Relaxed structures: amorphous Ta72Si21Ti7 oxide

A learned potential made each cell by melting and quenching, and DFT then relaxed it at 0 K.

A cell of the glass, with its volume free (O71Si6Ta22Ti2), relaxed in r2SCAN+rVV10:
101
Lattice="11.3043 0 0 0 11.3043 0 0 0 11.3043" pbc="T T T"
O 2.135 3.163 0.015
Si 8.706 2.706 0.307
O 6.471 0.447 0.547
O 10.018 7.61 0.501
O 11.3 4.909 0.682
Ta 9.68 5.73 0.823
O 7.024 6.749 0.786
O 3.445 0.989 0.913
O 8.493 4.176 0.915
O 10.939 10.337 0.875
O 8.345 9.512 0.993
O 8.787 1.513 1.377
Si 3.352 8.884 1.436
O 4.487 10.029 1.589
Ta 5.074 0.494 1.942
O 4.226 7.55 1.869
Ta 8.245 11.097 1.996
O 5.034 2.496 2.314
Ti 5.893 6.89 2.263
O 1.96 9.211 2.257
Ta 0.156 9.954 2.586
O 9.256 6.183 2.658
O 5.742 5.228 3.013
O 6.696 11.279 3.021
O 3.013 5.044 3.078
O 0.89 0.279 3.207
O 9.943 3.201 3.158
O 9.644 10.68 3.161
Ta 4.526 3.863 3.515
O 6.897 7.769 3.46
O 10.926 8.34 3.468
O 3.992 0.26 3.652
O 2.644 2.822 3.748
Ta 2.378 1.011 4.078
O 0.521 5.882 4.14
Ta 10.152 6.746 4.144
Ta 1.896 4.634 4.632
O 5.17 2.61 4.912
Ta 10.069 3.218 4.888
O 0.616 3.253 5.118
O 9.365 5.05 5.203
Ti 6.859 7.602 5.294
O 3.734 4.519 5.38
O 9.042 7.726 5.354
O 5.062 7.926 5.353
O 9.488 1.489 5.503
O 1.938 0.782 5.806
O 6.919 5.915 5.885
O 6.836 0.555 6.004
O 2.523 8.352 6.229
O 7.312 3.202 6.479
O 1.708 5.352 6.462
Ta 5.685 1.975 6.561
Si 4.037 7.881 6.604
O 9.483 10.143 6.591
Ta 8.573 0.425 6.764
Ta 8.148 4.859 6.915
O 7.319 8.526 6.95
O 4.191 0.95 7.192
O 0.029 8.326 7.203
O 9.779 3.735 7.289
O 4.142 6.451 7.333
Ta 9.437 8.277 7.325
Ta 3.211 4.714 7.42
O 2.489 2.921 7.481
Si 1.568 8.848 7.471
O 9.073 6.445 7.631
O 4.613 9.087 7.603
O 1.735 10.424 7.749
Ta 2.319 0.998 7.772
O 4.993 3.634 7.757
O 0.388 1.534 8.121
O 7.451 10.701 8.223
O 8.967 1.417 8.345
Ta 6.232 9.183 8.48
O 6.352 1.65 8.576
Ta 10.441 2.695 8.729
O 7.254 4.727 8.705
O 2.173 8.035 8.742
O 0.257 4.252 9.249
O 9.08 8.701 9.174
O 2.895 4.947 9.303
O 6.382 7.529 9.383
Ta 5.875 3.349 9.467
O 2.558 1.048 9.683
Ta 7.207 0.423 9.958
O 5.857 10.306 9.955
O 0.302 8.982 10.192
O 8.959 5.86 10.325
Ta 7.098 6.086 10.318
Si 1.703 8.155 10.286
O 4.498 2.544 10.403
O 8.874 11.055 10.43
Ta 1.441 4.769 10.547
O 7.409 2.443 10.583
O 9.966 2.617 10.585
O 5.762 4.817 10.723
Si 3.102 1.896 10.949
O 1.478 6.656 10.855
Ta 9.824 9.275 10.908
O 2.88 8.811 11.181

A cell of the glass, with its volume free (O73Si7Ta22Ti2), relaxed in r2SCAN+rVV10:
104
Lattice="11.5414 0 0 0 11.5414 0 0 0 11.5414" pbc="T T T"
O 6.88 6.26 0.163
O 1.695 5.922 0.278
Ta 4.53 3.436 0.675
O 7.173 11.511 0.881
O 4.713 1.599 1.104
O 4.087 5.159 1.358
O 2.338 10.122 1.587
O 10.601 3.213 1.7
Ta 7.177 6.776 1.792
O 8.892 9.683 1.946
O 1.78 3.841 2.118
Ta 2.403 5.79 2.063
O 9.075 6.915 2.058
O 6.427 8.509 2.1
O 2.488 7.641 2.296
Ta 7.065 10.288 2.354
O 5.387 3.25 2.664
O 0.005 9.038 2.735
O 5.295 11.009 2.701
Ta 4.881 1.263 3.03
Ta 9.825 8.405 2.988
O 6.462 5.612 3.085
Ta 0.239 3.535 3.171
O 0.545 5.725 3.194
Ta 1.916 9.32 3.311
O 3.129 1.439 3.448
O 0.294 1.693 3.733
Si 6.083 4.216 3.816
O 3.055 5.562 3.937
O 7.65 11.109 3.892
O 7.46 3.492 4.222
O 1.538 11.035 4.244
O 3.623 9.417 4.256
O 10.232 3.923 4.385
Si 0.509 6.663 4.545
O 8.757 8.822 4.504
O 10.515 7.238 4.616
O 1.443 7.966 4.626
O 5.669 1.453 4.766
O 1.551 3.427 4.791
Ta 1.796 1.294 4.862
O 5.063 4.427 5.041
Ta 8.913 3.158 5.45
Ta 3.129 4.496 5.452
O 8.56 1.279 5.555
O 5.97 10.011 5.658
O 0.917 5.748 5.822
O 3.45 2.609 5.902
Ta 7.573 11.158 5.852
Ta 4.153 9.739 6.008
O 3.704 0.21 6.062
Ti 9.676 8.428 6.129
O 11.133 9.426 6.226
O 8.116 4.498 6.596
O 2.194 10.069 6.645
Ta 5.054 1.715 6.693
O 4.137 7.941 6.692
O 1.238 1.172 6.754
O 10.223 2.713 6.845
O 8.596 9.885 6.782
O 6.525 0.514 7.144
O 3.338 5.395 7.094
O 10.225 6.89 7.239
O 5.963 3.227 7.371
Si 6.926 4.492 7.695
Ta 0.283 5.995 7.681
O 1.504 7.545 7.658
Ta 0.853 9.272 7.669
O 0.702 4.137 7.805
O 5.99 5.812 7.791
Ti 2.68 0.228 7.88
Ta 0.01 2.369 8.09
Ta 4.375 6.742 8.124
O 4.197 10.299 8.09
O 4.078 1.33 8.291
O 10.769 0.578 8.633
O 10.906 9.243 8.926
O 1.629 10.569 8.998
O 1.699 1.79 9.107
O 7.632 4.307 9.133
O 5.327 8.168 9.052
Si 4.886 9.676 9.425
O 0.514 6.202 9.552
O 3.18 6.502 9.618
O 10.674 3.054 9.665
O 7.283 1.809 9.922
O 6.1 10.673 9.889
Ta 10.556 10.804 9.914
O 8.718 10.279 10.049
Si 7.417 3.378 10.412
Si 1.77 6.758 10.451
Ta 7.525 0.075 10.607
Si 2.059 1.861 10.703
O 1.579 8.335 10.745
O 3.888 9.642 10.68
O 3.101 3.08 11.036
O 2.688 0.435 11.068
O 5.984 3.709 11.119
O 9.55 0.823 11.161
Ta 2.137 10.135 11.283
O 0.215 10.634 11.316
O 8.636 3.472 11.445
O 0.671 2.048 11.511
Ta 10.345 2.517 11.466
